Relaxed surfaces of TiNbB2 (Amm2)

Miller indices refer to the conventional cell with roughly a = 3.1 Å, b = 3.3 Å, c = 8.7 Å. A slab's termination, or an adsorbate's site, needn't be the most stable one. Unless it was free, the lattice is the bulk crystal's, which may come from another functional.

A (001) slab (4 B, 2 Nb and 2 Ti atoms), relaxed in RPBE with the first 4 atoms held:
8
Lattice="3.1172 0 0 0 3.3114 0 0 0 21.6542" pbc="T T F"
Ti 0 0 6.233
B 1.559 1.656 6.929
B 0 1.656 7.891
Nb 1.559 0 8.662
Ti 0 1.656 10.536
B 1.559 0 11.268
B 0 0 12.221
Nb 1.559 1.656 12.981

A (001) slab with OH added as an adsorbate (16 B, 1 H, 8 Nb, 1 O and 8 Ti atoms), relaxed in RPBE with the first 16 atoms held:
34
Lattice="0 6.6227 0 -6.2344 -3.3114 0 0 0 21.6542" pbc="T T F"
Nb -4.676 -1.656 6.204
Nb -4.676 1.656 6.204
Nb -1.559 1.656 6.204
Nb -1.559 4.967 6.204
B -3.117 0 6.962
B 0 0 6.962
B -3.117 3.311 6.962
B 0 3.311 6.962
B -4.676 0 7.914
B -1.559 0 7.914
B -4.676 3.311 7.914
B -1.559 3.311 7.914
Ti -3.117 -1.656 8.662
Ti -3.117 1.656 8.662
Ti 0 1.656 8.662
Ti 0 4.967 8.662
Nb -4.676 -0.001 10.513
Nb -1.56 0 10.544
Nb -4.676 3.311 10.534
Nb -1.557 3.311 10.544
B -0.004 1.647 11.314
B -3.111 1.665 11.312
B -3.113 4.958 11.314
B -0.006 4.976 11.312
B -4.676 -1.615 12.224
B -4.676 1.618 12.217
B -1.555 1.652 12.296
B -1.562 4.964 12.296
Ti -6.222 0 12.945
Ti -3.13 0 12.945
Ti -6.126 3.3 13.052
Ti -3.226 3.3 13.052
O -4.676 3.269 14.613
H -4.676 4.115 15.097

A (001) slab with OH added as an adsorbate (16 B, 1 H, 8 Nb, 1 O and 8 Ti atoms), relaxed in RPBE with the first 16 atoms held:
34
Lattice="0 6.6227 0 -6.2344 -3.3114 0 0 0 21.6542" pbc="T T F"
Ti -3.117 0 6.233
Ti 0 0 6.233
Ti -3.117 3.311 6.233
Ti 0 3.311 6.233
B -4.676 -1.656 6.929
B -4.676 1.656 6.929
B -1.559 1.656 6.929
B -1.559 4.967 6.929
B -3.117 -1.656 7.891
B -3.117 1.656 7.891
B 0 1.656 7.891
B 0 4.967 7.891
Nb -4.676 0 8.662
Nb -1.559 0 8.662
Nb -4.676 3.311 8.662
Nb -1.559 3.311 8.662
Ti -3.127 -1.657 10.541
Ti -3.108 1.655 10.541
Ti 0 1.655 10.533
Ti 0 4.966 10.538
B -4.672 0.011 11.279
B -1.562 -0.011 11.276
B -4.673 3.3 11.275
B -1.563 3.323 11.279
B -3.116 -0.003 12.248
B 0 0.023 12.197
B -3.119 3.308 12.248
B -0.001 3.285 12.2
Nb -4.68 -1.66 12.974
Nb -1.555 1.651 12.975
Nb -4.737 1.655 13.052
Nb -1.498 4.966 13.052
O -6.231 1.6 14.682
H -6.231 2.433 15.189

A (001) slab with OH added as an adsorbate (16 B, 1 H, 8 Nb, 1 O and 8 Ti atoms), relaxed in RPBE with the first 16 atoms held:
34
Lattice="0 6.6227 0 -6.2344 -3.3114 0 0 0 21.6542" pbc="T T F"
Nb -4.676 -1.656 6.204
Nb -4.676 1.656 6.204
Nb -1.559 1.656 6.204
Nb -1.559 4.967 6.204
B -3.117 0 6.962
B 0 0 6.962
B -3.117 3.311 6.962
B 0 3.311 6.962
B -4.676 0 7.914
B -1.559 0 7.914
B -4.676 3.311 7.914
B -1.559 3.311 7.914
Ti -3.117 -1.656 8.662
Ti -3.117 1.656 8.662
Ti 0 1.656 8.662
Ti 0 4.967 8.662
Nb -4.683 -0.001 10.533
Nb -1.557 -0.002 10.536
Nb -4.677 3.309 10.536
Nb -1.552 3.31 10.533
B 0 1.637 11.322
B -3.117 1.654 11.295
B -3.117 4.965 11.295
B 0 4.985 11.329
B -4.673 -1.655 12.267
B -4.672 1.649 12.268
B -1.562 1.656 12.266
B -1.563 4.961 12.268
Ti -3.119 -0.002 12.941
Ti -3.115 3.309 12.941
Ti 0 3.308 12.945
Ti 0 6.616 13.118
O -0.003 6.61 14.993
H -0.031 6.082 15.799
